Relaxed structures from a DFT study of interstitial C at the perfect 60° dislocation in Si (Fd-3m)

They can include metastable forms and reference structures, such as a clean host or a free molecule. Learned potentials proposed many of the starting structures, and made any amorphous part.

The defect in the dipole's cell (CSi576), relaxed in r2SCAN:
577
Lattice="18.2425 -18.9558 -1.0481 21.6862 18.9558 0.6063 0 0 15.3992" pbc="T T T"
Si 23.901 -0.405 -0.201
Si 26.065 0.445 -0.211
Si 17.626 -2.757 -0.06
Si 19.831 -16.199 0.027
Si 22.114 -15.402 0.034
Si 15.476 -3.59 0.011
Si 22.099 -3.56 -0.034
Si 24.309 -2.751 -0.017
Si 15.499 -15.414 0.093
Si 22.277 -13.034 0.08
Si 24.55 -12.273 0.117
Si 17.854 -12.241 0.104
Si 17.894 -9.882 0.117
Si 24.592 -9.879 0.111
Si 20.104 -9.081 0.09
Si 20.047 -6.718 0.056
Si 26.835 -6.656 0.119
Si 15.642 -5.94 0.094
Si 22.257 -5.926 0.051
Si 29.079 -3.312 0.133
Si 15.649 -13.063 0.155
Si 13.545 -9.133 0.19
Si 26.848 -9.081 0.167
Si 13.499 -6.817 0.156
Si 29.088 -5.765 0.181
Si 11.291 -3.176 0.151
Si 10.887 -0.926 0.337
Si 11.344 -9.857 0.361
Si 31.505 -2.587 0.355
Si 9.123 -6.143 0.488
Si 38.81 -0.42 0.545
Si 6.909 -6.788 0.606
Si 9.137 -3.857 0.594
Si 32.229 -0.282 0.612
Si 34.518 0.425 0.593
Si 4.983 -2.748 0.763
Si 34.967 2.763 0.762
Si 33.035 6.798 0.912
Si 5.428 -0.413 0.978
Si 7.703 0.309 1.046
Si 1.155 0.413 0.993
Si 30.812 3.908 0.981
Si 30.812 6.184 1.04
Si 8.401 2.617 1.139
Si 28.601 9.861 1.137
Si 28.712 3.039 1.235
Si 10.844 3.288 1.343
Si 10.843 5.74 1.297
Si 26.478 6.75 1.261
Si 13.086 9.059 1.31
Si 26.417 9.084 1.27
Si 24.299 13.063 1.346
Si 24.48 3.57 1.443
Si 17.681 5.915 1.423
Si 24.315 5.922 1.372
Si 13.096 6.633 1.356
Si 19.893 6.711 1.418
Si 19.836 9.076 1.393
Si 15.336 9.878 1.362
Si 22.049 9.876 1.368
Si 22.091 12.237 1.394
Si 15.372 12.282 1.353
Si 17.649 13.039 1.408
Si 24.449 15.416 1.423
Si 29.167 0.816 1.549
Si 15.627 2.727 1.49
Si 22.326 2.742 1.515
Si 17.836 3.549 1.503
Si 17.801 15.413 1.454
Si 20.1 16.197 1.48
Si 13.975 -0.454 1.675
Si 20.553 -0.412 1.707
Si 16.115 0.391 1.658
Si 22.737 0.399 1.698
Si 27.213 -0.336 1.773
Si 18.752 -3.564 1.882
Si 25.532 -3.515 1.941
Si 14.373 -2.802 1.93
Si 20.936 -2.76 1.867
Si 16.535 -16.228 1.994
Si 18.77 -15.395 1.964
Si 18.937 -13.035 2.017
Si 21.174 -12.237 2.007
Si 21.22 -9.87 2.013
Si 16.801 -9.087 2.047
Si 23.457 -9.084 2.026
Si 16.738 -6.736 2.019
Si 23.414 -6.706 1.987
Si 18.921 -5.923 1.972
Si 25.648 -5.896 2.022
Si 27.775 -2.647 2.002
Si 14.593 -12.243 2.087
Si 14.618 -9.908 2.11
Si 27.974 -9.925 2.11
Si 30.226 -6.622 2.13
Si 12.432 -6.179 2.133
Si 12.359 -3.898 2.055
Si 32.512 -5.869 2.237
Si 10.235 -9.148 2.321
Si 32.633 -3.478 2.27
Si 10.226 -6.85 2.378
Si 34.982 -2.746 2.357
Si 35.529 -0.42 2.493
Si 37.791 0.39 2.488
Si 31.279 0.73 2.482
Si 5.86 -5.967 2.555
Si 8.117 -2.952 2.555
Si 5.929 -3.639 2.656
Si 33.996 3.644 2.708
Si 10.839 -0.891 2.783
Si 31.796 2.984 2.825
Si 34.076 5.97 2.801
Si 2.192 -0.401 2.918
Si 4.477 0.405 2.95
Si 8.559 -0.669 2.967
Si 4.957 2.741 3.006
Si 29.711 6.86 2.999
Si 7.302 3.463 3.067
Si 7.422 5.854 3.098
Si 29.692 9.156 3.051
Si 27.667 3.689 3.246
Si 27.56 6.022 3.194
Si 9.711 6.596 3.198
Si 11.962 9.9 3.217
Si 25.321 9.91 3.192
Si 25.344 12.243 3.247
Si 12.152 2.625 3.323
Si 14.29 5.877 3.301
Si 21.016 5.918 3.346
Si 16.523 6.698 3.334
Si 23.204 6.722 3.297
Si 16.479 9.081 3.296
Si 23.141 9.078 3.284
Si 18.718 9.868 3.317
Si 18.763 12.239 3.331
Si 21.006 13.031 3.33
Si 19.001 2.751 3.447
Si 25.572 2.781 3.385
Si 14.401 3.495 3.38
Si 21.186 3.558 3.423
Si 21.175 15.393 3.394
Si 23.423 16.219 3.376
Si 12.69 0.308 3.504
Si 17.227 -0.419 3.622
Si 19.394 0.403 3.606
Si 23.898 -0.402 3.665
Si 26.06 0.463 3.661
Si 22.1 -3.559 3.813
Si 17.632 -2.762 3.796
Si 24.313 -2.748 3.831
Si 19.829 -16.198 3.878
Si 15.487 -15.422 3.929
Si 22.109 -15.396 3.884
Si 22.276 -13.03 3.93
Si 20.102 -9.084 3.937
Si 20.046 -6.72 3.901
Si 15.639 -5.949 3.949
Si 22.258 -5.926 3.898
Si 15.485 -3.595 3.856
Si 11.215 -2.99 3.865
Si 15.642 -13.068 3.991
Si 24.548 -12.269 3.964
Si 17.85 -12.246 3.95
Si 17.891 -9.886 3.965
Si 24.593 -9.877 3.96
Si 26.849 -9.08 4.016
Si 26.836 -6.656 3.969
Si 29.09 -5.771 4.029
Si 29.081 -3.322 3.98
Si 13.547 -9.17 4.066
Si 13.511 -6.861 4.059
Si 11.342 -9.888 4.21
Si 31.516 -2.648 4.194
Si 9.131 -6.09 4.33
Si 32.171 -0.338 4.312
Si 9.13 -3.792 4.421
Si 38.812 -0.43 4.401
Si 34.47 0.411 4.4
Si 6.916 -6.747 4.456
Si 5.002 -2.75 4.63
Si 34.951 2.746 4.595
Si 1.137 0.416 4.839
Si 30.813 3.818 4.801
Si 33.025 6.762 4.756
Si 5.523 -0.425 4.875
Si 30.81 6.111 4.876
Si 7.87 0.288 4.986
Si 8.433 2.623 5
Si 28.596 9.903 4.997
Si 26.43 6.851 5.083
Si 26.395 9.162 5.105
Si 28.712 2.994 5.221
Si 10.859 3.295 5.202
Si 10.85 5.745 5.151
Si 24.302 5.938 5.221
Si 13.101 6.633 5.207
Si 13.089 9.058 5.161
Si 19.834 9.08 5.246
Si 15.345 9.861 5.217
Si 22.05 9.878 5.219
Si 22.089 12.241 5.249
Si 15.388 12.253 5.215
Si 24.303 13.054 5.202
Si 15.618 2.727 5.336
Si 24.459 3.582 5.3
Si 17.678 5.914 5.273
Si 19.892 6.712 5.27
Si 17.661 13.02 5.266
Si 17.827 15.386 5.323
Si 24.458 15.412 5.288
Si 20.11 16.187 5.336
Si 22.308 2.754 5.362
Si 17.833 3.545 5.353
Si 13.846 -0.498 5.497
Si 20.54 -0.413 5.549
Si 16.015 0.38 5.492
Si 22.7 0.409 5.534
Si 27.218 -0.339 5.635
Si 18.754 -3.57 5.733
Si 20.935 -2.761 5.714
Si 16.521 -16.23 5.838
Si 18.76 -15.402 5.814
Si 23.409 -6.71 5.836
Si 18.926 -5.928 5.821
Si 12.287 -3.73 5.817
Si 25.527 -3.517 5.788
Si 14.376 -2.806 5.768
Si 27.773 -2.651 5.844
Si 18.931 -13.041 5.866
Si 14.6 -12.269 5.938
Si 21.169 -12.242 5.858
Si 21.216 -9.874 5.863
Si 16.802 -9.091 5.896
Si 23.454 -9.089 5.876
Si 16.743 -6.737 5.869
Si 12.384 -6.054 5.947
Si 25.643 -5.898 5.871
Si 14.63 -9.943 5.967
Si 27.973 -9.925 5.96
Si 30.225 -6.626 5.98
Si 32.515 -5.889 6.086
Si 32.637 -3.506 6.118
Si 10.241 -9.137 6.157
Si 10.219 -6.835 6.216
Si 34.979 -2.759 6.205
Si 31.367 0.664 6.22
Si 35.493 -0.427 6.32
Si 37.766 0.387 6.329
Si 29.071 0.892 6.265
Si 5.874 -5.952 6.416
Si 8.178 -2.947 6.429
Si 5.973 -3.623 6.522
Si 34.004 3.632 6.552
Si 34.079 5.958 6.647
Si 31.817 2.942 6.656
Si 2.146 -0.398 6.763
Si 4.423 0.414 6.767
Si 29.713 6.854 6.825
Si 8.764 -0.724 6.925
Si 4.949 2.744 6.85
Si 7.298 3.475 6.908
Si 7.419 5.861 6.943
Si 29.703 9.154 6.886
Si 27.565 3.91 7.025
Si 27.501 6.188 7.014
Si 9.709 6.599 7.047
Si 23.141 9.083 7.138
Si 11.962 9.897 7.067
Si 25.325 9.91 7.067
Si 25.356 12.247 7.111
Si 12.156 2.593 7.181
Si 25.566 2.789 7.227
Si 14.399 3.483 7.233
Si 14.288 5.868 7.153
Si 21.018 5.919 7.201
Si 16.522 6.689 7.188
Si 23.204 6.728 7.154
Si 16.48 9.071 7.154
Si 18.717 9.866 7.176
Si 18.758 12.238 7.198
Si 21.001 13.031 7.189
Si 23.403 16.218 7.228
Si 19.001 2.752 7.3
Si 21.187 3.558 7.28
Si 21.16 15.394 7.261
Si 17.218 -0.416 7.444
Si 12.755 0.28 7.428
Si 19.393 0.403 7.447
Si 23.809 -0.405 7.496
Si 25.949 0.431 7.472
Si 17.624 -2.758 7.639
Si 19.819 -16.204 7.732
Si 22.106 -15.406 7.736
Si 22.252 -5.928 7.746
Si 15.475 -3.592 7.71
Si 22.093 -3.563 7.659
Si 24.297 -2.743 7.672
Si 15.488 -15.428 7.785
Si 15.641 -13.077 7.848
Si 22.274 -13.037 7.78
Si 24.547 -12.276 7.816
Si 17.845 -12.248 7.8
Si 17.889 -9.889 7.815
Si 24.59 -9.882 7.81
Si 20.099 -9.086 7.787
Si 20.042 -6.723 7.752
Si 26.832 -6.66 7.816
Si 15.64 -5.944 7.792
Si 29.076 -3.321 7.823
Si 11.293 -3.172 7.85
Si 13.543 -9.141 7.884
Si 26.846 -9.085 7.865
Si 13.498 -6.824 7.852
Si 29.084 -5.773 7.877
Si 31.513 -2.659 8.022
Si 10.89 -0.923 8.036
Si 11.346 -9.872 8.052
Si 32.227 -0.366 8.084
Si 9.124 -6.136 8.189
Si 6.909 -6.778 8.309
Si 9.139 -3.852 8.294
Si 38.744 -0.413 8.286
Si 34.483 0.399 8.261
Si 34.958 2.733 8.439
Si 4.981 -2.748 8.466
Si 30.824 3.837 8.623
Si 33.035 6.779 8.593
Si 5.428 -0.413 8.682
Si 7.704 0.309 8.747
Si 1.113 0.411 8.713
Si 28.971 0.957 8.666
Si 30.825 6.127 8.707
Si 8.401 2.616 8.839
Si 28.596 9.874 8.843
Si 28.636 3.206 8.917
Si 10.844 3.285 9.042
Si 10.843 5.736 8.995
Si 26.438 6.829 8.995
Si 13.087 9.05 9.009
Si 26.396 9.143 8.988
Si 17.681 5.916 9.127
Si 24.302 5.932 9.078
Si 13.097 6.627 9.055
Si 19.894 6.711 9.123
Si 19.836 9.076 9.099
Si 15.341 9.858 9.072
Si 22.049 9.876 9.073
Si 22.09 12.237 9.1
Si 15.379 12.252 9.076
Si 17.647 13.035 9.13
Si 24.299 13.057 9.053
Si 24.449 15.411 9.129
Si 15.629 2.727 9.191
Si 22.315 2.749 9.221
Si 17.837 3.55 9.207
Si 24.468 3.577 9.153
Si 17.789 15.412 9.205
Si 20.085 16.197 9.203
Si 13.977 -0.454 9.378
Si 20.537 -0.411 9.417
Si 27.184 -0.297 9.415
Si 16.117 0.391 9.363
Si 22.712 0.406 9.416
Si 18.752 -3.566 9.58
Si 25.521 -3.507 9.625
Si 14.375 -2.803 9.63
Si 20.935 -2.76 9.565
Si 16.506 -16.23 9.701
Si 18.749 -15.4 9.665
Si 18.928 -13.038 9.715
Si 21.167 -12.241 9.705
Si 21.216 -9.873 9.711
Si 16.795 -9.095 9.745
Si 23.452 -9.088 9.724
Si 16.735 -6.741 9.717
Si 23.408 -6.707 9.682
Si 18.919 -5.926 9.67
Si 25.64 -5.896 9.715
Si 27.755 -2.628 9.674
Si 31.032 0.708 9.738
Si 14.577 -12.263 9.78
Si 14.61 -9.923 9.805
Si 27.967 -9.937 9.808
Si 30.208 -6.645 9.827
Si 12.434 -6.181 9.83
Si 12.361 -3.899 9.753
Si 32.492 -5.883 9.942
Si 10.241 -9.152 10.012
Si 32.57 -3.496 9.983
Si 10.229 -6.853 10.074
Si 34.913 -2.727 10.09
Si 37.664 0.398 10.227
Si 5.861 -5.965 10.259
Si 8.119 -2.95 10.255
Si 35.33 -0.374 10.279
Si 5.933 -3.638 10.357
Si 33.964 3.588 10.384
Si 10.843 -0.893 10.482
Si 31.772 2.851 10.479
Si 34.058 5.928 10.484
Si 2.182 -0.401 10.62
Si 8.564 -0.669 10.667
Si 4.472 0.403 10.65
Si 4.953 2.739 10.706
Si 29.731 6.841 10.671
Si 29.703 9.141 10.737
Si 7.3 3.459 10.766
Si 7.418 5.849 10.797
Si 27.654 3.759 10.936
Si 27.557 6.073 10.893
Si 9.708 6.588 10.896
Si 11.956 9.885 10.913
Si 25.318 9.917 10.925
Si 12.153 2.624 11.023
Si 14.289 5.876 11.002
Si 16.523 6.695 11.041
Si 23.202 6.723 11.008
Si 16.479 9.076 11.009
Si 23.14 9.078 10.99
Si 18.718 9.864 11.025
Si 18.763 12.235 11.044
Si 25.345 12.247 10.964
Si 21.006 13.031 11.037
Si 25.583 2.79 11.088
Si 14.401 3.494 11.081
Si 21.186 3.556 11.133
Si 21.016 5.916 11.054
Si 21.174 15.393 11.105
Si 23.422 16.216 11.082
Si 12.69 0.307 11.205
Si 19.001 2.75 11.153
Si 17.23 -0.419 11.331
Si 19.396 0.403 11.321
Si 23.929 -0.39 11.358
Si 26.102 0.472 11.359
Si 22.106 -3.553 11.51
Si 17.635 -2.763 11.497
Si 24.319 -2.74 11.528
Si 19.819 -16.199 11.574
Si 15.497 -15.38 11.637
Si 22.1 -15.401 11.581
Si 22.266 -13.037 11.628
Si 17.856 -12.231 11.649
Si 20.106 -9.077 11.635
Si 20.05 -6.713 11.599
Si 15.641 -5.949 11.648
Si 22.261 -5.92 11.596
Si 15.487 -3.596 11.556
Si 11.216 -2.994 11.564
Si 15.649 -13.037 11.693
Si 24.537 -12.283 11.662
Si 17.896 -9.874 11.664
Si 24.575 -9.897 11.658
Si 26.825 -9.114 11.713
Si 26.793 -6.708 11.664
Si 29.023 -5.852 11.72
Si 28.953 -3.451 11.659
Si 31.083 -0.401 11.736
Si 13.55 -9.171 11.763
Si 13.513 -6.862 11.757
Si 31.268 -2.746 11.832
Si 11.346 -9.894 11.902
Si 9.134 -6.095 12.027
Si 9.132 -3.797 12.119
Si 38.778 -0.421 12.093
Si 6.921 -6.759 12.151
Si 34.307 0.552 12.247
Si 5.008 -2.749 12.33
Si 34.967 2.83 12.321
Si 33.037 6.754 12.443
Si 1.115 0.418 12.531
Si 30.861 3.797 12.457
Si 5.531 -0.425 12.569
C 32.523 0.35 12.627
Si 30.829 6.092 12.55
Si 7.876 0.288 12.684
Si 8.434 2.623 12.699
Si 28.605 9.888 12.688
Si 28.797 2.884 12.754
Si 26.457 6.818 12.821
Si 26.409 9.137 12.827
Si 10.859 3.295 12.901
Si 10.848 5.744 12.85
Si 24.314 5.933 12.925
Si 13.099 6.633 12.907
Si 13.085 9.058 12.862
Si 19.836 9.074 12.949
Si 15.336 9.871 12.924
Si 22.05 9.875 12.923
Si 15.373 12.27 12.925
Si 24.305 13.056 12.912
Si 15.616 2.726 13.038
Si 24.471 3.577 13.003
Si 17.677 5.91 12.978
Si 19.891 6.707 12.975
Si 22.093 12.237 12.95
Si 17.648 13.031 12.967
Si 17.803 15.401 13.025
Si 24.466 15.413 12.989
Si 20.093 16.193 13.036
Si 29.412 0.637 13.123
Si 22.32 2.748 13.067
Si 17.832 3.542 13.057
Si 13.844 -0.501 13.199
Si 16.011 0.378 13.196
Si 22.745 0.407 13.244
Si 20.572 -0.409 13.256
Si 27.312 -0.336 13.338
Si 18.762 -3.564 13.434
Si 20.945 -2.758 13.416
Si 16.524 -16.215 13.54
Si 18.763 -15.395 13.513
Si 23.405 -6.712 13.538
Si 18.934 -5.921 13.522
Si 12.286 -3.735 13.517
Si 25.517 -3.526 13.494
Si 14.375 -2.809 13.468
Si 18.931 -13.034 13.566
Si 14.619 -12.236 13.646
Si 21.169 -12.24 13.557
Si 21.215 -9.872 13.563
Si 16.813 -9.077 13.598
Si 23.451 -9.091 13.576
Si 16.75 -6.726 13.57
Si 12.383 -6.061 13.647
Si 25.637 -5.908 13.572
Si 27.754 -2.673 13.555
Si 14.641 -9.917 13.67
Si 27.969 -9.926 13.66
Si 30.21 -6.623 13.676
Si 32.487 -5.821 13.774
Si 32.565 -3.402 13.787
Si 10.241 -9.151 13.853
Si 10.217 -6.846 13.912
Si 34.942 -2.709 13.884
Si 35.491 -0.381 14.031
Si 37.769 0.405 14.032
Si 5.879 -5.959 14.111
Si 8.18 -2.95 14.127
Si 31.565 0.862 14.129
Si 5.977 -3.629 14.22
Si 34.034 3.708 14.283
Si 2.16 -0.395 14.439
Si 31.829 3.13 14.432
Si 34.097 6.019 14.361
Si 4.432 0.415 14.455
Si 4.951 2.745 14.545
Si 29.731 6.828 14.51
Si 8.764 -0.726 14.624
Si 7.3 3.476 14.606
Si 7.418 5.861 14.642
Si 29.702 9.132 14.576
Si 27.677 3.692 14.679
Si 27.568 6.019 14.696
Si 9.708 6.598 14.747
Si 23.147 9.078 14.838
Si 11.959 9.9 14.767
Si 25.334 9.898 14.773
Si 25.362 12.238 14.814
Si 12.154 2.593 14.881
Si 25.592 2.772 14.922
Si 14.396 3.484 14.933
Si 14.285 5.869 14.854
Si 21.023 5.914 14.901
Si 16.518 6.691 14.888
Si 23.21 6.722 14.853
Si 16.476 9.074 14.853
Si 18.715 9.864 14.871
Si 18.759 12.235 14.886
Si 21.001 13.029 14.882
Si 21.167 15.391 14.944
Si 23.408 16.223 14.92
Si 19.004 2.749 15
Si 21.191 3.552 14.98
Si 17.224 -0.416 15.141
Si 12.75 0.279 15.127
Si 19.401 0.401 15.143
